Relaxed structures: Fm-3m Ba2MgWO6(110) on Fm-3m HgF2(110)

1 cell of Ba2MgWO6(110) on 2 of HgF2(110), with [1-10] along [001]; the film is strained by −3.0% and −3.0% in the plane and +1.9% along its normal. The learned potential PET-MAD placed the film on the substrate, for up to three pairs of terminations. DFT then relaxed up to 6 Å on each side of the interface, with the rest of the substrate held and the rest of the film rigid, and the same atoms of each slab alone.

The interface (14 Ba, 48 F, 24 Hg, 7 Mg, 42 O and 7 W atoms), relaxed in r2SCAN+rVV10:
142
Lattice="0 5.54 0 -7.8347 0 0 0 0 57.6" pbc="T T F"
F -7.446 1.44 6.947
F -3.529 1.44 6.947
F -4.311 4.096 6.955
F -0.393 4.096 6.955
Hg -5.877 2.766 7.067
Hg -1.959 2.766 7.067
Hg -3.922 5.534 9.002
Hg -0.005 5.534 9.002
F -5.686 1.333 9.075
F -1.769 1.333 9.075
F -6.069 4.19 9.081
F -2.151 4.19 9.081
F -7.764 1.396 11.032
F -3.847 1.396 11.032
Hg -5.875 2.77 11.036
Hg -1.957 2.77 11.036
F -3.988 4.145 11.034
F -0.071 4.145 11.034
Hg -3.917 0 12.985
Hg 0 0 12.985
F -5.876 1.385 12.985
F -1.959 1.385 12.985
F -5.876 4.155 12.985
F -1.959 4.155 12.985
F -3.917 1.385 14.944
F 0 1.385 14.944
Hg -5.876 2.77 14.944
Hg -1.959 2.77 14.944
F -3.917 4.155 14.944
F 0 4.155 14.944
Hg -3.917 0 16.903
Hg 0 0 16.903
F -5.876 1.385 16.903
F -1.959 1.385 16.903
F -5.876 4.155 16.903
F -1.959 4.155 16.903
F -3.917 1.385 18.861
F 0 1.385 18.861
Hg -5.876 2.77 18.861
Hg -1.959 2.77 18.861
F -3.917 4.155 18.861
F 0 4.155 18.861
Hg -3.917 0 20.82
Hg 0 0 20.82
F -5.876 1.385 20.82
F -1.959 1.385 20.82
F -5.876 4.155 20.82
F -1.959 4.155 20.82
F -3.917 1.385 22.779
F 0 1.385 22.779
Hg -5.876 2.77 22.779
Hg -1.959 2.77 22.779
F -3.917 4.155 22.779
F 0 4.155 22.779
F -5.859 1.337 24.658
F -1.943 1.329 24.654
Hg -7.819 5.534 24.717
Hg -3.905 5.497 24.674
F -5.875 4.097 24.898
F -1.936 4.092 24.9
F -3.884 1.233 26.542
F -7.797 1.447 26.548
Hg -5.834 2.704 26.673
Hg -1.938 2.705 26.666
F -3.894 4.091 27.027
F -7.808 4.309 27.001
Hg -3.855 0.097 28.613
F -5.624 1.699 28.593
F -2.042 1.661 28.566
Hg -7.752 0.098 28.676
F -3.776 3.964 30.29
O -7.701 1.027 30.469
O -7.692 3.915 30.485
F -3.779 1.039 30.567
Ba -5.731 2.42 31.53
Ba -1.823 2.419 31.533
W -7.69 5.118 31.904
O -5.789 5.18 31.931
Mg -3.772 5.155 31.947
O -1.756 5.177 31.938
O -7.687 1.072 33.123
O -3.771 3.708 33.33
O -7.686 3.837 33.257
O -3.77 1.044 33.38
Mg -7.685 2.397 34.714
W -3.768 2.395 34.706
Ba -5.738 5.175 34.746
Ba -1.798 5.175 34.747
O -5.67 2.402 34.755
O -1.866 2.402 34.752
O -3.765 1.065 36.119
O -3.768 3.752 36.099
O -7.681 0.969 36.263
O -7.691 3.831 36.261
Ba -5.71 2.401 37.644
Ba -1.826 2.398 37.644
W -7.685 5.169 37.642
O -5.784 5.179 37.641
Mg -3.767 5.169 37.643
O -1.751 5.158 37.643
O -7.676 0.966 39.026
O -7.693 3.831 39.024
O -3.774 1.061 39.172
O -3.763 3.739 39.173
Mg -7.685 2.399 40.554
O -5.668 2.388 40.554
W -3.768 2.399 40.553
O -1.866 2.409 40.552
Ba -5.743 5.168 40.554
Ba -1.793 5.171 40.555
O -3.776 1.061 41.935
O -3.758 3.736 41.937
O -7.681 0.969 42.084
O -7.691 3.831 42.083
Ba -5.71 2.401 43.466
Ba -1.826 2.398 43.466
W -7.685 5.169 43.464
O -5.784 5.179 43.463
Mg -3.767 5.169 43.465
O -1.751 5.158 43.465
O -7.676 0.966 44.848
O -7.693 3.831 44.846
O -3.774 1.061 44.994
O -3.763 3.739 44.996
W -3.767 2.4 46.34
Mg -7.684 2.399 46.416
O -5.666 2.402 46.37
O -1.868 2.393 46.37
Ba -5.811 5.169 46.413
Ba -1.721 5.17 46.414
O -3.771 1.095 47.767
O -3.764 3.699 47.77
O -7.684 0.966 47.928
O -7.686 3.83 47.925
Mg -3.765 5.168 48.991
Ba -5.844 2.397 49.285
Ba -1.685 2.398 49.285
O -5.696 5.165 49.367
O -1.834 5.168 49.374
W -7.682 5.168 49.495
O -7.682 1.027 50.604
O -7.685 3.763 50.6

The strained slab of Fm-3m Ba2MgWO6(110) alone (14 Ba, 7 Mg, 42 O and 7 W atoms), relaxed in r2SCAN+rVV10:
70
Lattice="0 5.54 0 -7.8347 0 0 0 0 33.6" pbc="T T F"
O -7.637 0.999 6.737
O -7.638 3.745 6.738
W -7.638 5.143 7.845
O -5.651 5.142 7.981
O -1.79 5.143 7.98
Ba -5.789 2.373 8.063
Ba -1.652 2.373 8.062
Mg -3.72 5.143 8.371
O -7.638 0.943 9.423
O -7.638 3.803 9.423
O -3.721 1.071 9.581
O -3.72 3.675 9.582
Mg -7.638 2.373 10.932
Ba -5.773 5.143 10.93
Ba -1.669 5.143 10.93
O -5.62 2.373 10.982
W -3.721 2.373 11.014
O -1.822 2.373 10.982
O -3.72 1.022 12.344
O -3.722 3.724 12.344
O -7.634 0.943 12.509
O -7.644 3.805 12.507
Ba -5.664 2.375 13.89
Ba -1.779 2.372 13.89
W -7.638 5.144 13.889
Mg -3.721 5.144 13.889
O -1.704 5.132 13.889
O -5.737 5.153 13.887
O -7.629 0.94 15.272
O -7.647 3.805 15.27
O -3.727 1.035 15.418
O -3.717 3.713 15.42
Mg -7.638 2.374 16.8
O -5.622 2.362 16.8
W -3.721 2.374 16.8
O -1.82 2.383 16.798
Ba -5.697 5.142 16.801
Ba -1.746 5.145 16.802
O -3.729 1.035 18.181
O -3.712 3.71 18.183
O -7.634 0.943 18.331
O -7.644 3.805 18.329
Ba -5.664 2.375 19.712
Ba -1.779 2.372 19.712
W -7.638 5.144 19.711
Mg -3.721 5.144 19.711
O -1.704 5.132 19.711
O -5.737 5.153 19.709
O -7.629 0.94 21.094
O -7.647 3.805 21.092
O -3.727 1.035 21.24
O -3.717 3.713 21.242
O -5.619 2.377 22.617
W -3.72 2.374 22.587
O -1.821 2.367 22.616
Mg -7.637 2.373 22.662
Ba -5.765 5.143 22.659
Ba -1.674 5.144 22.66
O -3.724 1.07 24.013
O -3.718 3.673 24.017
O -7.637 0.941 24.174
O -7.639 3.805 24.171
Mg -3.718 5.142 25.237
Ba -5.798 2.371 25.532
Ba -1.639 2.372 25.532
O -5.65 5.139 25.613
O -1.788 5.143 25.621
W -7.635 5.142 25.741
O -7.635 1.001 26.85
O -7.639 3.737 26.846
